Relaxed point defects in Al2SiTe (I-42d)

Each is one defect in a periodic cell, named by the atoms that it adds and removes. Nearby atoms may have rearranged, and its site needn't be the most stable one. Unless it was free, the lattice is the bulk crystal's, which may come from another functional.

Fe in place of one Al atom (Al23FeSi12Te12, charge -1, atomic moments summing to 3.4 μB), relaxed in r2SCAN:
48
Lattice="2.979 -8.9369 -5.9568 2.979 8.9369 -5.9568 8.9369 -2.979 5.9568" pbc="T T T"
Si 5.956 -2.96 -8.934
Al 7.482 -1.747 -7.466
Al 4.478 1.789 -7.458
Al 4.5 -4.194 -7.425
Si 8.95 -2.962 -5.951
Te 5.956 -0.004 -5.966
Si 2.983 -8.875 -5.917
Te 5.963 -5.945 -5.948
Fe 4.267 -7.442 -4.471
Al 7.723 -4.476 -4.501
Al 13.698 -4.441 -4.481
Al 4.189 -1.486 -4.458
Al 10.171 -1.473 -4.471
Al 7.719 1.491 -4.479
Al 4.192 4.492 -4.47
Te 5.956 -8.945 -2.999
Si 2.993 -6.003 -3.023
Si 8.922 -5.961 -2.981
Te 5.955 -2.992 -2.982
Te 11.909 -2.976 -2.971
Si 2.966 0.003 -2.965
Si 8.934 0.003 -2.98
Te 5.962 2.982 -2.987
Al 10.432 -10.718 -1.483
Al 7.43 -7.212 -1.51
Al 4.424 -4.764 -1.506
Al 10.422 -4.748 -1.494
Al 1.449 -1.185 -1.457
Al 7.434 -1.215 -1.493
Al 4.448 1.248 -1.473
Al 10.423 1.229 -1.49
Al 7.452 4.748 -1.486
Te 8.951 -8.928 -0.007
Si 5.952 -5.964 -0.026
Si 11.914 -5.956 -0.001
Te 2.975 -2.959 0.009
Te 8.933 -2.984 -0.002
Si 5.941 -0.003 -0.002
Si 11.912 0.007 0
Te 8.929 2.976 0.01
Al 10.718 -7.458 1.505
Al 7.175 -4.495 1.486
Al 4.733 -1.482 1.522
Al 10.694 -1.478 1.499
Al 7.165 1.484 1.493
Te 8.94 -5.966 2.972
Si 5.972 -2.996 2.967
Te 8.935 0.012 2.993

Fe in place of one Al atom (Al23FeSi12Te12, charge +1, atomic moments summing to 3.5 μB), loosely relaxed in r2SCAN:
48
Lattice="2.979 -8.9369 -5.9568 2.979 8.9369 -5.9568 8.9369 -2.979 5.9568" pbc="T T T"
Si 5.94 0.162 -11.765
Si 5.928 2.824 -9.062
Si 5.969 -2.98 -8.946
Te 8.936 -0.03 -8.92
Al 4.457 -4.176 -7.464
Al 7.431 -1.771 -7.434
Al 4.45 1.689 -7.45
Te 5.941 -5.937 -5.952
Si 8.937 -2.982 -5.962
Te 11.879 -0.01 -5.96
Si 2.998 2.997 -5.985
Si 8.93 2.962 -5.962
Te 5.941 -0.02 -5.929
Fe 4.38 -7.459 -4.459
Al 7.715 -4.456 -4.468
Al 10.124 -1.492 -4.457
Al 7.705 1.488 -4.468
Al 4.212 4.474 -4.481
Al 13.656 -4.434 -4.408
Al 4.163 -1.496 -4.439
Si 8.924 -5.96 -2.986
Te 5.944 -2.982 -2.984
Te 11.86 -2.996 -2.958
Si 2.965 0.038 -2.969
Si 8.928 0.013 -2.975
Te 5.96 2.996 -2.979
Si 8.961 5.938 -2.964
Al 4.487 -4.823 -1.579
Al 10.422 -10.648 -1.496
Al 7.447 -7.18 -1.499
Al 10.379 -4.744 -1.473
Al 7.442 -1.213 -1.488
Al 4.479 1.242 -1.502
Al 10.435 1.238 -1.508
Al 7.454 4.735 -1.481
Al 1.524 -1.128 -1.401
Si 11.907 -5.943 -0.008
Te 2.99 -3.006 -0.031
Te 8.927 -2.968 0.008
Si 5.959 0.025 -0.004
Te 8.968 3 0.005
Al 10.69 -7.468 1.423
Al 7.189 -4.479 1.472
Al 4.778 -1.51 1.46
Al 10.703 -1.466 1.47
Al 7.186 1.511 1.483
Te 8.975 -5.927 3.021
Te 8.942 0.021 2.963

Fe in place of one Al atom (Al23FeSi12Te12, charge -3, atomic moments summing to 2.5 μB), loosely relaxed in r2SCAN:
48
Lattice="2.979 -8.9369 -5.9568 2.979 8.9369 -5.9568 8.9369 -2.979 5.9568" pbc="T T T"
Si 5.954 -2.944 -8.921
Al 7.493 -1.734 -7.453
Al 4.513 1.854 -7.459
Al 4.503 -4.194 -7.416
Si 8.95 -2.971 -5.951
Te 5.947 -5.959 -5.941
Te 5.954 -0.002 -5.942
Si 3.035 -8.758 -5.837
Fe 4.393 -7.455 -4.48
Al 7.718 -4.49 -4.506
Al 13.744 -4.394 -4.482
Al 10.172 -1.491 -4.458
Al 7.741 1.489 -4.466
Al 4.174 4.518 -4.464
Al 4.179 -1.487 -4.45
Si 3.072 -6.126 -3.104
Te 5.945 -8.925 -2.997
Si 8.918 -5.964 -2.978
Te 5.942 -3.006 -2.981
Te 11.918 -2.976 -2.958
Si 2.955 -0.006 -2.961
Si 8.936 -0.013 -2.972
Te 5.951 2.99 -3.004
Al 10.463 -10.775 -1.477
Al 7.402 -7.202 -1.507
Al 4.374 -4.83 -1.529
Al 10.426 -4.756 -1.491
Al 7.41 -1.222 -1.497
Al 10.429 1.23 -1.493
Al 4.42 1.266 -1.469
Al 7.444 4.748 -1.493
Al 1.379 -1.105 -1.432
Te 8.935 -8.956 -0.027
Si 5.933 -5.951 -0.027
Si 11.901 -5.973 0.013
Te 8.931 -2.977 -0.005
Te 2.94 -2.948 -0.024
Si 5.924 0.002 -0.006
Si 11.914 0.023 0.001
Te 8.939 2.991 0.003
Al 10.737 -7.526 1.525
Al 7.161 -4.495 1.484
Al 4.701 -1.485 1.516
Al 10.717 -1.48 1.497
Al 7.16 1.495 1.483
Te 8.934 -5.978 2.955
Si 5.962 -2.99 2.958
Te 8.936 0.008 2.967

Fe in place of one Al atom (Al23FeSi12Te12, charge -2, atomic moments summing to 2.7 μB), loosely relaxed in r2SCAN:
48
Lattice="2.979 -8.9369 -5.9568 2.979 8.9369 -5.9568 8.9369 -2.979 5.9568" pbc="T T T"
Si 5.952 -2.948 -8.938
Al 7.481 -1.738 -7.465
Al 4.504 1.828 -7.467
Al 4.497 -4.189 -7.429
Te 5.95 -5.952 -5.955
Si 8.944 -2.97 -5.952
Si 3.042 -8.768 -5.851
Te 5.948 -0.01 -5.945
Fe 4.392 -7.442 -4.473
Al 7.706 -4.485 -4.507
Al 13.734 -4.398 -4.503
Al 4.178 -1.498 -4.455
Al 10.173 -1.49 -4.463
Al 7.723 1.49 -4.482
Al 4.189 4.506 -4.472
Si 3.057 -6.113 -3.094
Te 5.951 -8.932 -2.994
Si 8.914 -5.966 -2.985
Te 5.941 -3.002 -2.976
Te 11.913 -2.983 -2.961
Si 2.96 -0.004 -2.963
Si 8.93 -0.003 -2.979
Te 5.961 2.988 -2.991
Te 11.911 2.972 -2.987
Al 10.444 -10.744 -1.462
Al 7.417 -7.219 -1.509
Al 4.367 -4.805 -1.529
Al 10.417 -4.755 -1.495
Al 7.419 -1.222 -1.498
Al 10.421 1.232 -1.493
Al 4.437 1.261 -1.475
Al 7.455 4.747 -1.487
Al 1.408 -1.139 -1.432
Te 8.933 -8.936 -0.002
Si 5.935 -5.954 -0.034
Si 11.899 -5.971 0.006
Te 2.959 -2.952 -0.001
Te 8.928 -2.98 0.001
Si 5.931 -0.002 -0.005
Si 11.915 0.016 -0.002
Te 8.936 2.984 0.012
Al 10.741 -7.501 1.536
Al 7.159 -4.497 1.484
Al 4.719 -1.478 1.527
Al 10.703 -1.476 1.497
Al 7.164 1.483 1.485
Si 5.971 -2.987 2.97
Te 8.93 0.008 2.981

Fe in place of one Al atom (Al23FeSi12Te12, atomic moments summing to 4 μB), loosely relaxed in r2SCAN:
48
Lattice="2.979 -8.9369 -5.9568 2.979 8.9369 -5.9568 8.9369 -2.979 5.9568" pbc="T T T"
Si 5.959 -2.976 -8.942
Te 8.939 -0.03 -8.931
Al 4.456 -4.178 -7.455
Al 4.47 1.751 -7.452
Al 7.438 -1.767 -7.439
Te 5.947 -5.941 -5.963
Si 8.938 -2.978 -5.958
Te 11.901 -0.005 -5.959
Si 8.925 2.975 -5.967
Si 3.007 -8.842 -5.881
Te 5.95 -0.01 -5.943
Fe 4.324 -7.443 -4.457
Al 7.709 -4.46 -4.47
Al 4.179 -1.489 -4.456
Al 10.146 -1.489 -4.46
Al 7.711 1.492 -4.469
Al 4.203 4.479 -4.475
Al 13.686 -4.429 -4.445
Si 2.992 -6.04 -3.047
Si 8.924 -5.96 -2.986
Te 5.946 -2.977 -2.979
Te 11.894 -2.983 -2.968
Si 2.964 0.011 -2.976
Si 8.93 0.006 -2.98
Te 5.955 2.987 -2.978
Al 10.437 -10.685 -1.48
Al 7.436 -7.185 -1.498
Al 4.45 -4.775 -1.527
Al 10.4 -4.74 -1.487
Al 1.479 -1.176 -1.45
Al 7.439 -1.212 -1.492
Al 4.459 1.231 -1.492
Al 10.422 1.229 -1.495
Al 7.451 4.74 -1.486
Si 11.904 -5.947 -0.005
Te 2.983 -2.984 -0.012
Te 8.929 -2.973 0.001
Si 5.954 0.013 -0.005
Si 11.921 0.013 -0.014
Te 8.955 2.997 0.007
Al 10.708 -7.468 1.468
Al 7.185 -4.486 1.481
Al 4.76 -1.498 1.485
Al 10.701 -1.477 1.481
Al 7.179 1.502 1.484
Te 8.955 -5.96 2.992
Si 5.981 -2.994 2.986
Te 8.938 0.012 2.969
